Relaxed surfaces of CuAsTe (Pnma)

Miller indices refer to the conventional cell with roughly a = 12.3 Å, b = 4.2 Å, c = 5.7 Å. A slab's termination, or an adsorbate's site, needn't be the most stable one. Unless it was free, the lattice is the bulk crystal's, which may come from another functional.

A (100) slab (4 As, 4 Cu and 4 Te atoms), relaxed in RPBE:
12
Lattice="4.3234 0 0 0 5.8412 0 0 0 24.6802" pbc="T T F"
Te 1.081 2.066 7.054
Cu 3.243 3.255 7.64
As 3.243 5.206 8.997
As 1.081 0.816 9.378
Cu 1.081 2.371 11.24
Te 3.243 3.808 11.265
Te 1.081 0.888 13.415
Cu 3.243 5.291 13.44
As 3.243 3.736 15.302
As 1.081 2.285 15.683
Cu 1.081 0.334 17.04
Te 3.243 4.987 17.626

A (100) slab with O added as an adsorbate (8 As, 8 Cu, 1 O and 8 Te atoms), relaxed in RPBE with the first 12 atoms held:
25
Lattice="4.3234 5.8412 0 -4.3234 5.8412 0 0 0 24.6802" pbc="T T F"
Te 1.081 2.066 5.804
Te 1.081 7.907 5.804
Cu -1.081 3.255 6.39
Cu -1.081 9.096 6.39
As -1.081 5.206 7.747
As 3.243 5.206 7.747
As -3.243 6.657 8.128
As 1.081 6.657 8.128
Cu 1.081 2.371 9.99
Te -1.081 3.808 10.015
Cu 1.081 8.212 9.99
Te -1.081 9.65 10.015
Te 1.084 6.625 12.049
Cu -1.111 5.296 12.191
Cu 3.307 5.305 12.181
Te -3.217 6.8 12.205
As -0.951 9.614 14.061
As -0.758 4.011 14.248
As 1.287 2.373 14.496
As 0.86 7.708 14.465
O -1.795 2.557 14.647
Cu -3.132 6.304 15.907
Cu 1.215 5.961 16.105
Te 3.457 4.876 16.479
Te -1.042 5.054 16.693

A (100) slab with O added as an adsorbate (8 As, 8 Cu, 1 O and 8 Te atoms), relaxed in RPBE with the first 12 atoms held:
25
Lattice="4.3234 5.8412 0 -4.3234 5.8412 0 0 0 24.6802" pbc="T T F"
Te 1.081 2.066 5.804
Te 1.081 7.907 5.804
Cu -1.081 3.255 6.39
Cu -1.081 9.096 6.39
As -1.081 5.206 7.747
As 3.243 5.206 7.747
As -3.243 6.657 8.128
As 1.081 6.657 8.128
Cu 1.081 2.371 9.99
Te -1.081 3.808 10.015
Cu 1.081 8.212 9.99
Te -1.081 9.65 10.015
Te -3.242 6.711 12.079
Cu -1.113 5.286 12.213
Cu 3.273 5.284 12.213
Te 1.081 6.677 12.158
As -1.282 3.763 14.095
As -0.873 9.606 14.094
As 1.087 2.571 14.2
As 1.08 7.972 14.491
O 1.105 1.777 15.704
Cu 1.07 5.981 15.88
Cu -3.255 5.765 16.216
Te -1.028 4.627 16.553
Te 3.171 4.629 16.553

A (100) slab with O2H added as an adsorbate (8 As, 8 Cu, 1 H, 2 O and 8 Te atoms), relaxed in RPBE with the first 12 atoms held:
27
Lattice="4.3234 5.8412 0 -4.3234 5.8412 0 0 0 24.6802" pbc="T T F"
Te 1.081 2.066 5.804
Te 1.081 7.907 5.804
Cu -1.081 3.255 6.39
Cu -1.081 9.096 6.39
As -1.081 5.206 7.747
As 3.243 5.206 7.747
As -3.243 6.657 8.128
As 1.081 6.657 8.128
Cu 1.081 2.371 9.99
Te -1.081 3.808 10.015
Cu 1.081 8.212 9.99
Te -1.081 9.65 10.015
Cu -1.091 5.297 12.193
Cu 3.24 5.3 12.185
Te -3.248 6.732 12.159
Te 1.075 6.727 12.16
As -1.086 9.591 14.048
As -1.09 3.75 14.056
As 1.072 8.121 14.426
As 1.092 2.243 14.453
Cu 1.059 6.155 15.795
Te 3.259 5.024 16.333
Te -1.174 5.086 16.318
Cu -3.266 6.623 16.378
O 0.85 1.888 17.928
O -0.007 1.289 18.935
H -0.178 2.069 19.5

A (100) slab with O2H added as an adsorbate (8 As, 8 Cu, 1 H, 2 O and 8 Te atoms), relaxed in RPBE with the first 12 atoms held:
27
Lattice="4.3234 5.8412 0 -4.3234 5.8412 0 0 0 24.6802" pbc="T T F"
Te 1.081 2.066 5.804
Te 1.081 7.907 5.804
Cu -1.081 3.255 6.39
Cu -1.081 9.096 6.39
As -1.081 5.206 7.747
As 3.243 5.206 7.747
As -3.243 6.657 8.128
As 1.081 6.657 8.128
Cu 1.081 2.371 9.99
Te -1.081 3.808 10.015
Cu 1.081 8.212 9.99
Te -1.081 9.65 10.015
Cu -1.079 5.3 12.189
Cu 3.241 5.296 12.189
Te -3.244 6.727 12.153
Te 1.082 6.736 12.166
As -1.087 3.762 14.063
As -1.079 9.598 14.058
As 1.079 2.233 14.449
As 1.081 8.135 14.434
Cu 1.09 6.161 15.784
Te -1.125 5.079 16.323
Te 3.29 5.054 16.335
Cu -3.249 6.65 16.348
O 0.882 1.391 18.16
O -2.185 7.243 18.891
H -2.522 7.199 19.807

A (100) slab with O2H added as an adsorbate (8 As, 8 Cu, 1 H, 2 O and 8 Te atoms), relaxed in RPBE with the first 12 atoms held:
27
Lattice="4.3234 5.8412 0 -4.3234 5.8412 0 0 0 24.6802" pbc="T T F"
Te 1.081 2.066 5.804
Te 1.081 7.907 5.804
Cu -1.081 3.255 6.39
Cu -1.081 9.096 6.39
As -1.081 5.206 7.747
As 3.243 5.206 7.747
As -3.243 6.657 8.128
As 1.081 6.657 8.128
Cu 1.081 2.371 9.99
Te -1.081 3.808 10.015
Cu 1.081 8.212 9.99
Te -1.081 9.65 10.015
Te -3.265 6.726 12.144
Cu 3.231 5.326 12.156
Cu -1.091 5.367 12.165
Te 1.09 6.807 12.204
As -1.008 3.888 14.12
As -1.107 9.697 14.124
As 1.129 8.276 14.446
Cu -3.083 6.111 14.757
As 1.144 2.584 14.993
Cu 1.221 6.306 15.765
Te 3.528 5.382 16.221
Te -1.094 5.405 16.266
O 1.36 3.11 16.824
O 0.405 2.37 17.674
H -0.28 3.064 17.791

A (100) slab (8 As, 8 Cu and 8 Te atoms), relaxed in RPBE with the first 12 atoms held:
24
Lattice="4.3234 5.8412 0 -4.3234 5.8412 0 0 0 24.6802" pbc="T T F"
Te 1.081 2.066 5.804
Te 1.081 7.907 5.804
Cu -1.081 3.255 6.39
Cu -1.081 9.096 6.39
As -1.081 5.206 7.747
As 3.243 5.206 7.747
As -3.243 6.657 8.128
As 1.081 6.657 8.128
Cu 1.081 2.371 9.99
Te -1.081 3.808 10.015
Cu 1.081 8.212 9.99
Te -1.081 9.65 10.015
Cu -1.08 5.297 12.18
Cu 3.242 5.296 12.18
Te -3.243 6.729 12.162
Te 1.081 6.729 12.161
As -1.08 3.742 14.039
As -1.081 9.583 14.039
As 1.081 2.288 14.425
As 1.081 8.128 14.424
Cu -3.243 6.178 15.779
Cu 1.081 6.177 15.78
Te -1.081 4.988 16.367
Te 3.243 4.987 16.367
